Relaxed structures from a DFT study of interstitial O near the interface of amorphous Al2O3 on amorphous InGaZnO4

They can include metastable forms and reference structures, such as a clean host or a free molecule. Learned potentials proposed many of the starting structures, and made any amorphous part.

A periodic cell (Al52Ga20In20O159Zn20, charge -1, net moment 1 μB), relaxed in r2SCAN:
271
Lattice="11 0 0 0 11 0 0 0 25.6374" pbc="T T T"
O 7.588 9.473 0.218
O 0.298 9.908 0.235
Ga 8.319 3.758 0.323
In 2.582 3.941 0.496
Zn 6.961 0.244 0.69
Zn 3.572 0.541 0.699
O 5.732 7.175 0.676
In 9.427 9.08 1.048
Ga 5.7 5.285 1.093
O 8.977 5.332 1.115
In 3.595 7.507 1.074
O 1.405 7.712 1.131
O 5.845 3.213 1.186
In 10.962 6.136 1.19
O 3.845 5.383 1.303
O 9.111 2.66 1.598
Zn 0.011 2.876 1.638
O 3.367 9.795 1.582
O 0.421 0.955 1.732
O 3.077 2.202 1.651
Zn 1.49 9.639 1.836
O 0.949 4.452 2.184
O 5.823 0.278 2.343
O 8.809 10.591 2.444
O 9.651 7.54 2.535
Ga 5.832 2.109 2.595
O 6.394 5.521 2.88
Zn 8.455 5.809 2.987
Ga 10.383 0.285 3.081
O 4.307 7.677 3.082
Ga 2.844 2.022 3.45
Zn 8.897 2.861 3.511
O 0.415 9.713 3.482
In 4.291 9.86 3.484
O 1.056 6.699 3.681
O 7.217 2.057 3.799
O 4.606 2.659 3.9
Zn 5 4.669 4.01
Ga 1.339 4.856 3.977
Ga 10.75 7.972 3.965
O 2.908 0.338 4.118
In 7.388 10.909 4.118
O 9.382 4.542 4.254
Zn 2.881 7.095 4.256
In 6.039 7.291 4.295
O 1.633 2.991 4.395
O 6.056 9.352 4.424
O 10.14 1.451 4.47
O 3.206 5.168 4.562
O 7.933 6.839 4.996
Zn 1.614 10.186 5.026
O 2.955 8.815 5.101
O 8.769 10.072 5.478
Ga 5.637 2.399 5.56
O 6.172 4.18 5.557
Zn 0.096 2.989 5.697
O 10.648 8.123 5.759
O 6.484 0.842 5.884
O 0.846 4.93 5.888
In 8.31 4.914 5.987
O 5.035 6.799 6.11
In 2.762 4.06 6.409
In 9.762 0.578 6.482
O 4.061 2.327 6.607
In 8.657 8.223 6.571
Zn 0.278 6.543 6.75
O 0.831 10.76 6.705
O 9.561 2.689 6.891
In 3.859 8.28 6.92
Zn 2.669 0.937 7.118
O 1.42 2.571 7.224
O 4.103 10.385 7.271
Zn 5.641 5.391 7.386
O 9.406 6.292 7.38
O 1.719 7.69 7.598
In 6.328 10.795 7.627
O 7.012 8.778 7.747
O 7.409 4.465 7.822
Ga 0.79 9.307 7.884
O 3.976 4.516 8.041
O 8.389 0.422 8.101
In 8.073 2.574 8.496
O 6.035 1.905 8.611
Ga 4.342 2.718 8.623
O 10.083 9.056 8.59
In 0.293 3.083 8.934
Zn 8.544 5.532 9.033
O 4.17 8.326 9.015
O 3.301 1.131 9.096
Ga 3.854 10.212 9.186
O 10.93 1.066 9.341
O 5.891 6.116 9.267
O 1.922 9.753 9.339
O 9.444 3.826 9.637
Zn 2.223 7.611 9.575
In 6.278 8.144 9.632
O 5.704 10.361 9.725
In 9.344 10.937 9.946
Zn 1.611 0.525 10.075
O 1.721 3.923 10.116
Ga 9.945 7.932 10.122
O 8.285 7.091 10.205
Ga 4.626 5.29 10.306
O 0.431 6.93 10.339
O 4.465 3.435 10.405
Zn 6.134 1.22 10.47
O 8.085 1.535 10.512
O 3.191 6.452 10.734
O 9.764 9.403 11.281
Ga 2.922 3.035 11.492
O 1.99 1.443 11.637
In 1.022 5.342 11.6
In 9.099 2.843 11.772
O 3.391 9.366 11.827
O 5.905 8.428 11.946
O 5.388 5.872 12.009
Zn 7.473 6.313 11.956
Ga 4.218 7.481 11.969
O 5.538 1.042 12.21
O 10.895 3.63 12.284
O 8.114 4.592 12.401
Zn 5.013 10.262 12.437
O 2.624 4.479 12.623
O 10.036 1.056 12.771
Ga 0.868 1.239 13.045
O 4.049 2.552 13.022
Ga 9.792 8.985 13.098
O 8.316 7.783 13.178
Ga 2.288 9.099 13.325
Zn 4.285 4.843 13.417
O 0.526 8.286 13.435
O 3.267 7.375 13.509
O 0.312 5.654 13.642
Ga 5.769 2.202 13.686
O 7.667 2.277 13.699
Ga 6.709 8.405 13.792
O 1.521 10.739 13.893
Al 0.051 3.975 14.077
Al 7.805 4.119 14.075
O 6.235 10.134 14.104
O 5.935 4.094 14.243
O 0.973 2.481 14.35
O 9.482 9.987 14.589
Al 0.571 6.984 14.676
In 9.226 1.15 14.77
O 9.434 3.661 14.867
O 7.62 5.628 15.072
O 3.096 9.224 15.131
O 5.747 7.537 15.202
Al 3.643 7.487 15.322
O 5.364 1.495 15.41
O 4.099 5.688 15.363
Al 5.859 5.493 15.605
Al 1.927 10.447 15.628
O 1.951 6.758 15.707
O 10.195 7.293 15.72
Al 6.186 10.945 15.664
O 3.078 3.391 15.875
Al 1.421 2.509 16.092
O 0.67 4.26 16.059
Al 2.459 5.047 16.084
Al 9.807 9.037 16.06
O 7.827 0.354 16.221
Al 8.625 6.554 16.203
O 2.257 0.982 16.329
O 8.156 8.334 16.375
O 0.457 9.705 16.391
O 10.556 1.865 16.543
Al 4.603 2.757 16.461
Al 9.837 3.563 16.701
O 5.735 4.108 16.849
O 5.531 9.748 16.788
Al 6.471 8.174 16.91
O 8.999 5.138 17.246
O 8.081 2.838 17.276
O 3.977 7.662 17.3
O 6.79 6.368 17.358
Al 7.29 4.377 17.637
Al 7.898 1.175 17.788
O 2.739 10.165 17.755
O 2.511 5.218 17.86
Al 4.2 9.314 17.851
O 4.297 1.917 17.965
O 1.564 2.58 18.081
Al 0.992 9.589 18.092
Al 2.639 1.044 18.168
Al 2.747 6.875 18.34
O 10.354 3.517 18.532
Al 10.894 1.784 18.62
O 1.385 7.947 18.565
O 10.207 9.104 18.599
O 6.491 0.531 18.659
Al 1.174 4.297 18.67
O 6.707 8.481 18.713
O 9.316 0.823 18.779
O 0.869 0.208 18.853
O 0.151 5.747 18.961
Al 9.479 5.045 19.223
Al 7.224 6.792 19.154
O 8.963 6.844 19.338
Al 10.713 7.447 19.292
O 7.49 4.742 19.364
Al 5.124 1.509 19.497
O 4.556 9.35 19.649
Al 9.489 10.315 19.673
Al 6.387 9.965 19.784
O 3.334 0.893 19.931
O 3.475 6.737 19.952
O 1.917 4.229 20.362
O 5.965 6.387 20.357
O 0.457 1.922 20.463
O 6 2.799 20.474
O 7.997 10.149 20.512
Al 0.98 0.211 20.733
Al 4.859 7.765 20.738
Al 6.18 4.624 20.79
O 5.582 0.347 20.895
O 2.065 9.758 20.872
O 9.777 4.71 20.961
O 0.109 7.492 21.028
Al 3.759 10.465 20.961
Al 2.971 5.474 21.068
O 10.441 10.396 21.112
Al 1.32 2.994 21.489
O 6.207 8.766 21.483
O 4.4 4.578 21.653
Al 6.61 1.652 21.831
Al 0.066 5.785 21.812
Al 1.671 8.174 21.784
O 3.627 8.237 22.013
Al 7.6 9.606 22.143
O 1.837 6.281 22.158
O 8.277 2.335 22.265
O 7.201 4.851 22.318
Al 8.883 4.188 22.401
O 2.713 2.454 22.518
O 1.016 0.472 22.558
O 0.46 3.978 22.646
O 3.882 10.921 22.776
Al 4.164 3.369 22.926
Al 10.62 10.243 22.889
O 7.002 0.094 23.02
O 9.069 9.073 23.005
O 5.628 2.393 23.142
O 9.807 5.935 23.107
Al 2.49 0.853 23.323
O 0.777 8.857 23.289
O 5.04 6.431 23.635
Al 4.161 7.902 23.638
Al 6.593 5.749 23.726
Al 9.294 7.458 23.772
Al 5.365 10.819 23.755
Al 8.716 1.719 23.886
O 10.009 0.529 24.204
O 9.327 3.539 24.215
O 7.596 7.154 24.204
Al 0.113 3.942 24.337
O 5.372 9.113 24.266
O 4.077 3.474 24.694
O 2.842 8.038 24.766
O 2.172 0.534 24.984
Al 5.727 2.637 25.035
Al 1.059 8.385 25.019
O 6.711 4.597 25.113
O 5.21 0.804 25.238
O 7.515 1.946 25.194
O 1.002 5.154 25.228
O 10.28 7.657 25.239
Al 6.573 8.209 25.212
O 0.607 2.577 25.34
Al 0.462 0.742 25.505

A periodic cell (Al52Ga20In20O159Zn20), relaxed in r2SCAN:
271
Lattice="11 0 0 0 11 0 0 0 25.6374" pbc="T T T"
O 7.594 9.487 0.241
Ga 8.291 3.743 0.332
O 0.29 9.924 0.26
In 2.576 3.95 0.504
Zn 6.923 0.25 0.658
Zn 3.578 0.526 0.685
O 5.72 7.183 0.66
Ga 5.704 5.299 1.095
O 8.982 5.315 1.095
In 3.591 7.511 1.083
O 1.403 7.716 1.129
In 9.426 9.093 1.094
O 5.881 3.223 1.183
In 10.958 6.143 1.163
O 3.849 5.386 1.317
O 3.105 2.198 1.621
O 9.072 2.644 1.621
O 3.369 9.782 1.573
Zn 10.973 2.888 1.657
O 0.416 0.972 1.769
Zn 1.497 9.635 1.849
O 0.932 4.464 2.165
O 5.787 0.274 2.288
O 9.673 7.515 2.544
Ga 5.82 2.086 2.568
O 8.842 10.557 2.551
O 6.42 5.544 2.876
Zn 8.473 5.78 2.964
Ga 10.418 0.289 3.145
O 4.354 7.693 3.087
Ga 2.877 2.002 3.416
Zn 8.855 2.824 3.532
O 0.442 9.7 3.502
In 4.35 9.873 3.452
O 1.114 6.706 3.683
O 7.168 2.016 3.833
O 4.622 2.663 3.88
Ga 1.365 4.859 3.947
Zn 5.028 4.672 4
Ga 10.782 7.945 3.971
O 2.946 0.327 4.107
In 7.491 10.899 4.249
O 1.655 2.982 4.322
O 9.346 4.509 4.259
Zn 2.932 7.104 4.277
In 6.089 7.318 4.302
O 6.105 9.386 4.433
O 10.098 1.431 4.544
O 3.23 5.166 4.543
O 7.973 6.886 5.034
Zn 1.665 10.155 5.012
O 3.033 8.819 5.128
Ga 5.74 2.368 5.499
O 6.203 4.175 5.537
Zn 0.094 2.895 5.596
O 8.837 10.075 5.651
O 0.835 4.855 5.848
O 10.708 8.07 5.765
O 6.64 0.872 6.002
In 8.281 4.963 5.973
O 5.101 6.788 6.117
In 2.776 3.981 6.313
O 4.128 2.266 6.527
In 9.852 0.497 6.743
Zn 0.321 6.474 6.727
In 8.741 8.208 6.668
O 0.911 10.69 6.717
In 3.942 8.271 6.935
O 9.69 2.621 7.047
Zn 2.735 0.868 7.063
O 1.47 2.466 7.097
O 4.19 10.375 7.33
Zn 5.633 5.36 7.394
O 9.443 6.221 7.386
O 1.813 7.599 7.58
In 6.394 10.797 7.739
O 7.418 4.426 7.815
O 7.032 8.772 7.816
Ga 0.853 9.196 7.833
O 3.959 4.466 7.958
O 8.425 0.387 8.345
In 8.043 2.551 8.531
Ga 4.378 2.687 8.464
O 10.145 8.877 8.458
O 6.034 1.859 8.592
In 0.211 3.032 8.694
Zn 8.546 5.499 9.025
O 4.227 8.304 9.039
O 3.287 1.165 9.077
Ga 3.864 10.186 9.226
O 10.918 1.018 9.263
O 5.899 6.046 9.301
O 1.95 9.708 9.318
Zn 2.257 7.554 9.552
In 6.303 8.086 9.65
O 9.468 3.82 9.664
O 1.606 3.888 9.933
O 5.638 10.412 9.912
Zn 1.591 0.501 9.991
Ga 9.971 7.894 10.043
O 8.304 7.041 10.214
In 9.352 0.164 10.328
O 4.535 3.358 10.315
Ga 4.678 5.235 10.4
O 0.461 6.892 10.357
Zn 5.977 1.404 10.531
O 7.917 1.721 10.618
O 3.225 6.42 10.733
Ga 2.832 2.978 11.047
O 9.708 9.325 11.223
O 2.134 1.386 11.599
In 1.135 5.284 11.563
In 9.187 2.975 11.698
O 3.414 9.328 11.774
Zn 7.501 6.312 11.973
Ga 4.227 7.467 11.971
O 5.918 8.421 11.966
O 5.43 5.868 12.064
Zn 5.081 10.294 12.204
O 10.074 0.934 12.28
O 5.204 1.201 12.261
O 2.872 4.313 12.279
O 0.066 3.481 12.356
O 8.193 4.617 12.47
Ga 0.821 1.269 12.86
Ga 9.791 8.935 13.025
O 8.311 7.758 13.232
Ga 2.297 9.125 13.248
O 0.54 8.275 13.34
Zn 4.315 4.785 13.464
O 3.252 7.359 13.497
O 0.433 5.57 13.584
Ga 6.006 1.971 13.668
O 7.873 2.167 13.732
Ga 6.691 8.44 13.777
O 1.49 10.763 13.78
O 5.907 3.772 14.026
Al 0.031 3.933 14.143
Al 7.744 4.078 14.088
O 6.315 10.204 14.055
O 0.419 2.127 14.45
O 2.806 3.698 14.519
Al 0.611 6.97 14.546
O 9.52 9.996 14.507
In 9.375 1.104 14.79
O 9.377 3.817 14.933
O 7.44 5.607 15.052
O 3.049 9.249 15.077
O 5.738 7.632 15.238
Al 3.599 7.52 15.312
O 5.403 1.434 15.389
O 4.128 5.719 15.396
O 10.198 7.269 15.548
Al 1.863 10.464 15.527
O 1.924 6.754 15.651
Al 6.251 10.903 15.67
Al 5.816 5.756 15.852
O 3.092 3.298 15.964
O 0.673 4.171 15.965
Al 2.417 5.039 15.963
Al 8.656 6.509 16.017
Al 9.815 9.009 15.978
O 7.887 0.321 16.245
Al 1.175 2.401 16.164
O 2.166 0.98 16.287
O 8.191 8.271 16.339
Al 4.748 2.721 16.435
O 0.425 9.717 16.353
O 10.436 1.875 16.685
Al 9.703 3.572 16.751
O 5.749 4.138 16.79
O 5.535 9.761 16.796
Al 6.525 8.24 16.947
O 8.913 5.193 17.214
O 8.016 2.847 17.31
O 3.907 7.694 17.264
O 6.634 6.415 17.402
Al 7.258 4.399 17.666
O 2.725 10.204 17.744
Al 7.899 1.166 17.81
O 2.454 5.22 17.766
Al 4.172 9.33 17.84
O 4.284 1.948 17.921
O 1.516 2.596 18.062
Al 0.971 9.623 18.071
Al 2.611 1.056 18.151
Al 2.699 6.873 18.301
O 10.305 3.569 18.54
O 1.359 7.974 18.526
O 6.464 0.547 18.642
O 10.194 9.135 18.602
Al 10.839 1.817 18.689
Al 1.152 4.329 18.662
O 6.754 8.53 18.721
O 0.846 0.239 18.846
O 9.278 0.856 18.855
O 0.126 5.784 18.921
Al 7.208 6.828 19.185
Al 9.461 5.096 19.26
Al 10.702 7.483 19.292
O 7.474 4.789 19.371
O 8.946 6.875 19.364
Al 5.107 1.535 19.482
O 4.546 9.36 19.631
Al 9.468 10.32 19.698
Al 6.37 9.988 19.804
O 3.329 0.926 19.894
O 3.443 6.741 19.912
O 1.898 4.25 20.34
O 5.991 2.825 20.45
O 5.935 6.415 20.361
O 0.439 1.946 20.472
O 7.976 10.179 20.534
Al 0.961 0.223 20.739
Al 4.823 7.784 20.736
Al 6.149 4.65 20.809
O 5.558 0.376 20.881
O 2.061 9.783 20.859
Al 3.747 10.501 20.944
O 9.776 4.736 20.975
O 0.112 7.508 21.021
Al 2.951 5.497 21.058
O 10.434 10.4 21.122
Al 1.311 3.02 21.494
O 6.18 8.795 21.469
O 4.378 4.594 21.637
Al 6.601 1.677 21.825
Al 0.059 5.81 21.842
Al 1.662 8.197 21.791
O 3.603 8.238 22.01
O 1.829 6.294 22.159
Al 7.579 9.618 22.157
O 8.269 2.354 22.257
O 7.192 4.876 22.314
Al 8.871 4.209 22.413
O 2.705 2.472 22.51
O 1.005 0.495 22.552
O 0.455 3.999 22.652
O 3.863 10.938 22.759
Al 4.148 3.397 22.927
Al 10.607 10.262 22.902
O 6.977 0.113 23.008
O 9.054 9.091 23.011
O 5.619 2.432 23.124
O 9.793 5.961 23.118
Al 2.476 0.871 23.325
O 0.768 8.878 23.293
O 5.025 6.437 23.608
Al 4.152 7.909 23.638
Al 6.582 5.77 23.73
Al 5.345 10.829 23.738
Al 9.28 7.481 23.789
Al 8.717 1.738 23.879
O 10.003 0.541 24.207
O 9.321 3.55 24.21
O 7.581 7.177 24.207
Al 0.107 3.943 24.345
O 5.371 9.126 24.257
O 4.068 3.494 24.693
O 2.836 8.053 24.766
O 2.158 0.543 24.983
Al 5.721 2.661 25.022
Al 1.055 8.406 25.027
O 6.699 4.609 25.103
O 5.196 0.827 25.206
O 7.507 1.957 25.178
O 1.008 5.16 25.213
O 10.27 7.682 25.25
Al 6.57 8.234 25.222
O 0.584 2.583 25.361
Al 0.456 0.752 25.532

A periodic cell (Al52Ga20In20O159Zn20), relaxed in r2SCAN:
271
Lattice="11 0 0 0 11 0 0 0 25.6374" pbc="T T T"
O 7.581 9.48 0.223
O 0.288 9.917 0.24
Ga 8.303 3.755 0.317
In 2.576 3.947 0.496
Zn 6.953 0.253 0.674
Zn 3.563 0.539 0.687
O 5.716 7.185 0.668
Ga 5.697 5.298 1.081
O 8.973 5.329 1.106
In 3.584 7.51 1.078
O 1.396 7.719 1.137
In 9.42 9.087 1.051
O 5.853 3.225 1.176
In 10.954 6.143 1.181
O 3.842 5.385 1.314
O 3.09 2.203 1.642
O 9.091 2.659 1.604
Zn 10.994 2.889 1.641
O 3.357 9.805 1.59
O 0.419 0.969 1.742
Zn 1.479 9.644 1.84
O 0.937 4.465 2.184
O 5.832 0.281 2.344
O 9.65 7.544 2.537
O 8.809 10.599 2.456
Ga 5.811 2.112 2.574
O 6.397 5.544 2.869
Zn 8.452 5.813 2.967
Ga 10.382 0.297 3.088
O 4.303 7.69 3.088
Ga 2.85 2.018 3.437
Zn 8.866 2.874 3.506
O 0.413 9.724 3.495
In 4.285 9.869 3.485
O 1.057 6.707 3.702
O 7.177 2.08 3.815
O 4.604 2.672 3.89
Zn 4.995 4.683 3.98
Ga 1.342 4.864 3.974
Ga 10.746 7.978 3.97
O 2.915 0.348 4.144
In 7.389 10.911 4.115
O 9.367 4.543 4.261
Zn 2.879 7.109 4.268
In 6.037 7.31 4.292
O 1.64 2.997 4.367
O 10.117 1.462 4.485
O 6.042 9.374 4.45
O 3.21 5.179 4.562
O 7.937 6.877 4.99
Zn 1.615 10.185 5.035
O 2.963 8.822 5.125
Ga 5.712 2.409 5.507
O 6.179 4.215 5.533
O 8.776 10.054 5.467
Zn 0.126 2.95 5.662
O 10.663 8.116 5.77
O 6.58 0.872 5.917
O 0.855 4.901 5.897
In 8.283 4.974 5.966
O 5.057 6.811 6.12
In 2.795 4.037 6.38
In 9.775 0.539 6.479
O 4.14 2.318 6.587
In 8.675 8.225 6.579
Zn 0.291 6.525 6.738
O 0.831 10.743 6.723
In 3.872 8.274 6.935
O 9.718 2.626 7.019
Zn 2.737 0.924 7.103
O 1.494 2.517 7.177
O 4.135 10.382 7.295
Zn 5.649 5.381 7.37
O 9.408 6.29 7.384
O 1.741 7.673 7.608
In 6.357 10.791 7.631
O 7.428 4.429 7.798
O 7.034 8.779 7.763
Ga 0.813 9.289 7.89
O 3.996 4.502 8.024
O 8.432 0.401 8.126
In 8.088 2.548 8.502
O 6.077 1.869 8.615
Ga 4.413 2.709 8.558
O 10.113 9.038 8.606
In 0.25 3.041 8.799
Zn 8.542 5.508 9.025
O 4.185 8.311 9.046
O 3.336 1.154 9.117
Ga 3.876 10.208 9.203
O 5.919 6.105 9.259
O 1.95 9.756 9.342
O 10.964 1.101 9.52
O 9.444 3.804 9.638
Zn 2.241 7.594 9.577
In 6.307 8.135 9.636
O 5.722 10.348 9.751
O 1.686 3.906 10.005
In 9.368 10.918 9.97
Zn 1.658 0.507 10.127
Ga 9.979 7.892 10.118
O 8.308 7.061 10.216
Ga 4.683 5.292 10.334
O 4.532 3.428 10.376
O 0.477 6.913 10.368
Zn 6.151 1.196 10.485
O 8.086 1.503 10.558
O 3.194 6.414 10.766
Ga 2.876 3.017 11.182
O 9.748 9.359 11.28
In 1.198 5.332 11.609
O 2.182 1.41 11.701
In 9.202 2.847 11.71
O 3.388 9.38 11.827
O 5.435 5.944 12.004
Zn 7.524 6.262 11.961
Ga 4.22 7.526 11.965
O 5.892 8.504 11.979
O 5.237 1.182 12.128
O 10.958 3.691 12.262
O 8.114 4.515 12.382
Zn 5.014 10.319 12.427
O 2.837 4.24 12.53
O 10.124 1.086 12.748
Ga 0.946 1.287 13.044
Ga 9.792 8.928 13.078
O 8.305 7.724 13.199
Ga 2.284 9.135 13.319
Zn 4.333 4.933 13.432
O 0.547 8.286 13.395
Ga 5.893 2.087 13.538
O 3.258 7.364 13.499
O 0.579 5.627 13.654
O 7.744 2.155 13.751
Ga 6.699 8.412 13.768
O 1.526 10.767 13.911
O 5.871 3.862 13.977
Al 7.741 4.048 14.046
Al 0.05 4.006 14.056
O 6.324 10.188 14.099
O 0.986 2.532 14.348
O 9.472 9.944 14.543
Al 0.633 7.012 14.648
In 9.338 1.092 14.772
O 9.419 3.779 14.826
O 4.657 1.526 14.925
O 7.46 5.577 15.027
O 3.104 9.245 15.104
O 5.722 7.594 15.213
O 4.104 5.705 15.339
Al 3.64 7.521 15.317
O 10.188 7.279 15.602
O 1.962 6.81 15.745
Al 1.938 10.457 15.656
Al 6.429 10.79 15.741
O 5.889 1.483 15.818
Al 5.812 5.683 15.811
O 3.015 3.447 15.896
Al 8.642 6.497 16.029
Al 9.778 9.031 16.047
Al 1.38 2.545 16.105
O 0.621 4.294 16.102
Al 2.414 5.086 16.102
O 8.049 0.166 16.338
O 2.196 1.014 16.34
O 8.145 8.246 16.335
Al 4.552 2.774 16.411
O 0.435 9.696 16.372
O 10.525 1.891 16.474
Al 9.814 3.587 16.668
O 5.72 4.11 16.762
O 5.56 9.72 16.806
Al 6.485 8.166 16.959
O 8.063 2.798 17.232
O 8.911 5.15 17.18
O 3.964 7.677 17.296
O 6.629 6.37 17.374
Al 7.263 4.317 17.611
O 2.721 10.17 17.695
Al 7.939 1.154 17.817
Al 4.189 9.329 17.844
O 4.257 1.945 17.936
O 2.499 5.248 17.871
O 1.518 2.604 18.094
Al 0.963 9.602 18.082
Al 2.61 1.067 18.162
Al 2.729 6.907 18.346
O 10.296 3.527 18.513
O 6.494 0.533 18.642
O 1.362 7.969 18.569
O 10.174 9.114 18.583
Al 10.886 1.818 18.691
Al 1.143 4.331 18.651
O 6.74 8.481 18.731
O 9.332 0.859 18.841
O 0.868 0.221 18.852
O 0.102 5.764 18.898
Al 9.448 5.053 19.223
Al 7.198 6.771 19.161
O 7.46 4.739 19.328
O 8.932 6.837 19.343
Al 10.683 7.454 19.285
Al 5.112 1.516 19.462
O 4.552 9.355 19.631
Al 9.483 10.318 19.687
Al 6.384 9.967 19.792
O 3.329 0.895 19.904
O 3.457 6.758 19.954
O 1.87 4.265 20.357
O 5.943 6.384 20.363
O 0.451 1.928 20.483
O 5.985 2.802 20.453
O 7.99 10.172 20.523
Al 0.98 0.208 20.741
Al 4.846 7.771 20.745
Al 6.149 4.621 20.791
O 5.568 0.355 20.875
O 2.068 9.764 20.865
O 9.769 4.713 20.953
O 0.104 7.484 21.014
Al 3.759 10.478 20.954
Al 2.951 5.49 21.066
O 10.448 10.38 21.112
Al 1.31 3.018 21.493
O 6.198 8.779 21.47
O 4.375 4.577 21.639
Al 6.596 1.658 21.819
Al 0.058 5.789 21.821
Al 1.664 8.18 21.782
O 3.62 8.249 22.016
Al 7.589 9.614 22.148
O 1.829 6.294 22.168
O 8.265 2.341 22.255
O 7.187 4.855 22.305
Al 8.87 4.194 22.396
O 2.699 2.463 22.511
O 1.008 0.47 22.559
O 0.448 3.994 22.65
O 3.875 10.937 22.768
Al 4.148 3.378 22.923
Al 10.612 10.245 22.894
O 6.984 0.103 23.013
O 9.059 9.081 23.007
O 5.616 2.406 23.129
O 9.788 5.942 23.102
Al 2.48 0.861 23.32
O 0.767 8.858 23.287
O 5.027 6.434 23.619
Al 4.151 7.906 23.64
Al 6.583 5.758 23.715
Al 9.283 7.465 23.773
Al 5.352 10.826 23.752
Al 8.708 1.726 23.876
O 10 0.535 24.202
O 9.317 3.544 24.209
O 7.583 7.164 24.2
Al 0.101 3.948 24.341
O 5.364 9.121 24.261
O 4.066 3.482 24.691
O 2.834 8.046 24.771
O 2.16 0.542 24.981
Al 5.719 2.648 25.023
Al 1.051 8.392 25.02
O 6.702 4.606 25.101
O 5.203 0.814 25.233
O 7.507 1.954 25.184
O 0.997 5.16 25.226
O 10.271 7.664 25.239
Al 6.564 8.22 25.21
O 0.593 2.585 25.346
Al 0.452 0.75 25.508
